Relaxed structures from a DFT study of these cases:
- Mo on Ni's site in NiSi (Pnma)
- Mo on Si's site in NiSi (Pnma)

They can include metastable forms and reference structures, such as a clean host or a free molecule. Learned potentials proposed many of the starting structures, and made any amorphous part.

A periodic cell (MoNi95Si96), relaxed in r2SCAN:
192
Lattice="-10.2237 10.0283 0 10.2237 10.0283 0 0 -10.0283 -11.1466" pbc="T T T"
Si 0.905 -5.84 -10.677
Si -4.203 -2.507 -10.679
Si 0.905 -2.507 -10.69
Si 6.035 -2.507 -10.683
Si -9.298 0.836 -10.682
Si -4.204 0.847 -10.683
Si 0.905 0.826 -10.677
Si 6.037 0.817 -10.667
Si -4.186 4.197 -10.667
Si 0.925 4.178 -10.682
Si 6.019 4.168 -10.683
Si 0.925 7.521 -10.676
Ni -2.605 -4.179 -10.088
Ni 2.494 -4.181 -10.062
Ni -7.697 -0.836 -10.092
Ni -2.605 -0.835 -10.088
Ni 2.494 -0.833 -10.062
Ni 7.636 -0.844 -10.079
Ni -7.704 2.521 -10.099
Ni -2.592 2.504 -10.094
Ni 2.52 2.493 -10.099
Ni 7.631 2.51 -10.094
Ni -2.587 5.858 -10.079
Ni 2.527 5.85 -10.092
Ni -0.038 -7.522 -9.415
Ni -0.047 -4.169 -9.407
Ni -5.15 -0.829 -9.416
Ni -0.047 -0.846 -9.407
Ni 5.072 -0.832 -9.363
Ni -5.149 2.517 -9.42
Ni -0.038 2.508 -9.415
Ni 5.075 2.497 -9.42
Ni -5.152 5.846 -9.363
Ni -0.032 5.846 -9.412
Ni 5.073 5.843 -9.416
Ni -0.032 9.196 -9.412
Si -1.638 -5.849 -8.829
Si -1.653 -2.507 -8.809
Si 3.471 -2.507 -8.81
Si -6.759 0.847 -8.837
Si -1.638 0.834 -8.829
Si 3.468 0.838 -8.809
Si 8.583 0.836 -8.825
Si -6.755 4.176 -8.809
Si -1.641 4.178 -8.825
Si 3.464 4.168 -8.837
Si -1.633 7.521 -8.821
Si 3.48 7.521 -8.819
Si 1.634 -4.178 -7.879
Si -3.476 -0.837 -7.885
Si 1.634 -0.836 -7.879
Si -8.581 2.511 -7.903
Si -3.465 2.513 -7.909
Si 1.643 2.503 -7.903
Si 6.758 2.501 -7.909
Si -3.462 5.846 -7.881
Si 1.645 5.851 -7.896
Si 6.747 5.852 -7.885
Si -3.462 9.196 -7.881
Si 1.645 9.191 -7.896
Ni 0.041 -5.855 -7.309
Ni 0.035 -2.507 -7.299
Ni 0.041 0.841 -7.309
Ni 5.152 0.839 -7.296
Ni -5.071 0.854 -7.342
Ni -5.072 4.175 -7.296
Ni 0.039 4.175 -7.314
Ni 5.152 4.161 -7.342
Ni -5.073 7.521 -7.289
Ni 0.04 7.521 -7.309
Ni 5.147 7.521 -7.285
Ni 0.039 10.867 -7.314
Ni -2.535 -2.507 -6.602
Ni 2.597 -2.507 -6.616
Ni -2.503 0.845 -6.641
Ni 2.595 0.839 -6.619
Ni -7.629 4.175 -6.619
Ni -2.518 4.169 -6.622
Ni 2.588 4.172 -6.64
Ni 7.721 4.169 -6.641
Ni -2.52 7.521 -6.624
Ni 2.598 7.521 -6.626
Ni -2.518 10.873 -6.622
Ni 2.588 10.87 -6.64
Si 4.2 5.824 -6.053
Si 4.2 9.219 -6.053
Si -0.903 -4.183 -6.045
Si -0.903 -0.831 -6.045
Si 4.2 -0.834 -6.032
Si -6.032 2.502 -6.044
Si -0.912 2.509 -6.037
Si 4.192 2.512 -6.044
Si -6.024 5.848 -6.032
Si -0.925 5.846 -6.047
Si -0.925 9.197 -6.047
Si -0.912 12.534 -6.037
Si -4.19 0.863 -5.161
Si 6.034 4.151 -5.161
Si 0.921 -2.507 -5.1
Si 0.917 0.843 -5.11
Si -4.203 4.165 -5.103
Si 0.9 4.169 -5.126
Si -4.2 7.521 -5.102
Si 0.9 7.521 -5.12
Si -4.203 10.877 -5.103
Si 0.9 10.874 -5.126
Si 0.917 14.199 -5.11
Si 6.016 7.521 -5.032
Ni 2.478 5.823 -4.563
Ni 2.478 9.219 -4.563
Ni -2.57 -0.813 -4.536
Ni 2.524 -0.829 -4.514
Ni -2.593 2.509 -4.517
Ni 2.517 2.512 -4.516
Ni -7.699 5.843 -4.514
Ni -2.604 5.844 -4.519
Ni 7.654 5.827 -4.536
Ni -2.604 9.198 -4.519
Ni -2.593 12.534 -4.517
Ni 2.517 12.531 -4.516
Ni -0.064 5.844 -3.854
Ni 5.077 5.752 -3.917
Ni -0.064 9.198 -3.854
Ni 5.077 9.291 -3.917
Ni -0.022 -0.825 -3.843
Ni -5.154 2.482 -3.839
Ni -0.036 2.514 -3.838
Ni 5.07 2.533 -3.839
Ni -5.15 5.845 -3.835
Ni -5.15 9.197 -3.835
Ni -0.036 12.528 -3.838
Ni -0.022 15.867 -3.843
Si 3.388 7.521 -3.368
Si 3.478 0.847 -3.25
Si -6.745 4.167 -3.25
Si -6.751 7.521 -3.25
Si -1.651 7.521 -3.252
Si 8.608 7.521 -3.283
Si -1.62 0.853 -3.247
Si -1.651 4.176 -3.247
Si 3.45 4.194 -3.243
Si 3.45 10.849 -3.243
Si -1.651 10.867 -3.247
Si -1.62 14.189 -3.247
Si 6.849 5.773 -2.36
Si 6.849 9.269 -2.36
Si -3.497 2.482 -2.312
Si 1.643 2.519 -2.32
Si -3.473 5.844 -2.317
Si 1.62 5.834 -2.347
Si -8.573 9.199 -2.315
Si -3.473 9.198 -2.317
Si 1.62 9.209 -2.347
Si 1.643 12.524 -2.32
Si -3.497 12.561 -2.312
Si 1.65 15.872 -2.315
Mo 5.208 7.521 -1.88
Ni 0.061 0.845 -1.731
Ni -5.073 4.165 -1.73
Ni 0.027 4.183 -1.733
Ni 5.143 4.294 -1.716
Ni -5.073 7.521 -1.73
Ni 0.035 7.521 -1.74
Ni 5.143 10.749 -1.716
Ni -5.073 10.877 -1.73
Ni 0.027 10.86 -1.733
Ni 0.061 14.197 -1.731
Ni 0.051 17.55 -1.736
Ni -2.526 4.165 -1.053
Ni -7.623 7.521 -1.052
Ni -2.524 7.521 -1.053
Ni 2.536 7.521 -1.099
Ni 7.799 7.521 -1.081
Ni -7.616 10.882 -1.053
Ni -2.526 10.878 -1.053
Ni 2.608 14.189 -1.053
Ni 2.582 4.189 -1.044
Ni 2.582 10.854 -1.044
Ni 7.732 10.894 -1.033
Ni -2.492 14.177 -1.033
Si -0.902 2.512 -0.457
Si -6.024 5.845 -0.468
Si -0.927 5.851 -0.461
Si -6.024 9.198 -0.468
Si -0.927 9.192 -0.461
Si 9.322 9.199 -0.461
Si -0.902 12.53 -0.457
Si 4.209 12.487 -0.479
Si -6.014 12.584 -0.479
Si -0.902 15.872 -0.461
Si 4.165 5.887 -0.386
Si 4.165 9.156 -0.386

A periodic cell (MoNi96Si95), relaxed in r2SCAN:
192
Lattice="-10.2237 10.0283 0 10.2237 10.0283 0 0 -10.0283 -11.1466" pbc="T T T"
Si 0.902 -5.858 -10.667
Si -4.192 -2.507 -10.672
Si 0.923 -2.507 -10.691
Si 6.024 -2.507 -10.738
Si -9.308 0.814 -10.676
Si -4.187 0.835 -10.667
Si 0.902 0.844 -10.667
Si 6.022 0.843 -10.69
Si -4.202 4.171 -10.69
Si 0.916 4.2 -10.676
Si 6.037 4.179 -10.667
Si 0.903 7.521 -10.717
Ni -2.59 -4.169 -10.072
Ni 2.524 -4.179 -10.109
Ni -7.7 -0.86 -10.088
Ni -2.59 -0.845 -10.072
Ni 2.524 -0.835 -10.109
Ni 7.62 -0.845 -10.105
Ni -7.718 2.492 -10.085
Ni -2.592 2.514 -10.096
Ni 2.506 2.522 -10.085
Ni 7.632 2.501 -10.096
Ni -2.603 5.859 -10.105
Ni 2.524 5.874 -10.088
Ni -0.037 -7.543 -9.413
Ni -0.036 -4.174 -9.413
Ni -5.136 -0.836 -9.394
Ni -0.036 -0.84 -9.413
Ni 5.074 -0.847 -9.441
Ni -5.153 2.508 -9.408
Ni -0.037 2.528 -9.413
Ni 5.07 2.507 -9.408
Ni 5.088 5.85 -9.394
Ni -5.15 5.861 -9.441
Ni -0.038 5.869 -9.418
Ni -0.038 9.174 -9.418
Si -1.634 -5.856 -8.833
Si -1.642 -2.507 -8.794
Si 3.475 -2.507 -8.839
Si -6.753 0.823 -8.822
Si -1.634 0.841 -8.833
Si 3.472 0.836 -8.837
Si 8.583 0.82 -8.829
Si -6.751 4.178 -8.837
Si -1.641 4.194 -8.829
Si 3.47 4.191 -8.822
Si -1.651 7.521 -8.824
Si 3.496 7.521 -8.788
Si 1.651 -4.181 -7.911
Si 1.651 -0.834 -7.911
Si -8.572 2.486 -7.893
Si -3.462 2.522 -7.91
Si 1.651 2.528 -7.893
Si 6.762 2.492 -7.91
Si -3.477 5.851 -7.908
Si 1.647 5.876 -7.893
Si -3.477 9.191 -7.908
Si 1.647 9.167 -7.893
Si -3.472 -0.847 -7.842
Si 6.751 5.861 -7.842
Ni 0.055 -5.874 -7.324
Ni 0.059 -2.507 -7.316
Ni 5.149 0.834 -7.313
Ni -5.067 0.87 -7.321
Ni 0.055 0.86 -7.324
Ni 5.156 4.144 -7.321
Ni -5.075 4.18 -7.313
Ni 0.044 4.201 -7.311
Ni -5.07 7.521 -7.313
Ni 0.025 7.521 -7.304
Ni 5.172 7.521 -7.254
Ni 0.044 10.841 -7.311
Ni -2.492 0.865 -6.651
Ni 7.731 4.149 -6.651
Ni -2.494 -2.507 -6.561
Ni 2.603 -2.507 -6.638
Ni 2.599 0.832 -6.639
Ni -7.625 4.182 -6.639
Ni -2.521 4.185 -6.63
Ni 2.605 4.201 -6.624
Ni -2.526 7.521 -6.629
Ni 2.615 7.521 -6.604
Ni 2.605 10.841 -6.624
Ni -2.521 10.858 -6.63
Si -0.868 -4.195 -6.073
Si -0.868 -0.819 -6.073
Si 4.201 -0.834 -6.04
Si -6.038 2.514 -6.042
Si -0.898 2.528 -6.041
Si 4.185 2.5 -6.042
Si -6.023 5.848 -6.04
Si 4.238 5.831 -6.003
Si -0.917 5.859 -6.029
Si -0.917 9.184 -6.029
Si 4.238 9.212 -6.003
Si -0.898 12.514 -6.041
Si 0.934 -2.507 -5.118
Si -4.176 0.835 -5.15
Si 0.915 0.838 -5.121
Si -4.2 4.166 -5.108
Si 0.91 4.178 -5.115
Si 6.048 4.179 -5.15
Si -4.201 7.521 -5.11
Si 0.926 7.521 -5.097
Si -4.2 10.877 -5.108
Si 0.91 10.865 -5.115
Si 0.915 14.204 -5.121
Mo 5.894 7.521 -4.767
Ni -2.503 -0.727 -4.57
Ni 7.72 5.741 -4.57
Ni 2.522 -0.831 -4.524
Ni -2.588 2.507 -4.524
Ni 2.504 2.472 -4.526
Ni -7.701 5.845 -4.524
Ni -2.6 5.845 -4.515
Ni 2.487 5.814 -4.513
Ni -2.6 9.198 -4.515
Ni 2.487 9.229 -4.513
Ni -2.588 12.536 -4.524
Ni 2.504 12.571 -4.526
Ni -0.013 -0.839 -3.863
Ni -0.013 15.882 -3.863
Ni -5.147 2.476 -3.846
Ni -0.038 2.51 -3.839
Ni 5.076 2.538 -3.846
Ni 4.943 5.581 -3.751
Ni -5.145 5.845 -3.84
Ni -0.056 5.847 -3.834
Ni -5.145 9.198 -3.84
Ni -0.056 9.196 -3.834
Ni 4.943 9.461 -3.751
Ni -0.038 12.532 -3.839
Si 8.507 7.521 -3.376
Si -6.739 7.521 -3.251
Si -1.647 7.521 -3.252
Si 3.457 7.521 -3.303
Si 3.482 0.833 -3.242
Si -1.612 0.854 -3.242
Si 3.372 4.09 -3.194
Si -6.742 4.181 -3.242
Si -1.641 4.174 -3.245
Si -1.641 10.868 -3.245
Si 3.372 10.953 -3.194
Si -1.612 14.189 -3.242
Si 6.735 5.834 -2.415
Si 6.735 9.209 -2.415
Si -3.46 2.504 -2.318
Si 1.623 2.48 -2.302
Si -3.471 5.844 -2.317
Si 1.637 5.852 -2.323
Si -8.585 9.173 -2.33
Si -3.471 9.198 -2.317
Si 1.637 9.19 -2.323
Si -3.46 12.538 -2.318
Si 1.623 12.563 -2.302
Si 1.639 15.898 -2.33
Ni 5.171 7.521 -1.824
Ni -0.01 17.55 -1.778
Ni 0.044 0.818 -1.726
Ni 5.132 4.113 -1.698
Ni -5.07 4.171 -1.723
Ni 0.034 4.175 -1.722
Ni -5.058 7.521 -1.728
Ni 0.031 7.521 -1.733
Ni -5.07 10.871 -1.723
Ni 0.034 10.868 -1.722
Ni 5.132 10.929 -1.698
Ni 0.044 14.224 -1.726
Ni -7.621 7.521 -1.057
Ni -2.516 7.521 -1.051
Ni 2.605 7.521 -1.07
Ni 7.689 7.521 -1.119
Ni 7.706 10.838 -1.068
Ni -2.518 14.233 -1.068
Ni -2.516 4.181 -1.047
Ni 2.575 4.164 -1.03
Ni -7.63 10.834 -1.046
Ni -2.516 10.862 -1.047
Ni 2.575 10.878 -1.03
Ni 2.594 14.237 -1.046
Si -0.919 2.492 -0.466
Si 4.202 5.845 -0.501
Si -6.011 5.855 -0.451
Si -0.916 5.852 -0.455
Si -6.011 9.187 -0.451
Si -0.916 9.191 -0.455
Si 4.202 9.197 -0.501
Si 9.298 9.174 -0.473
Si -0.919 12.55 -0.466
Si -0.926 15.897 -0.473
Si -6.039 12.511 -0.436
Si 4.184 12.56 -0.436
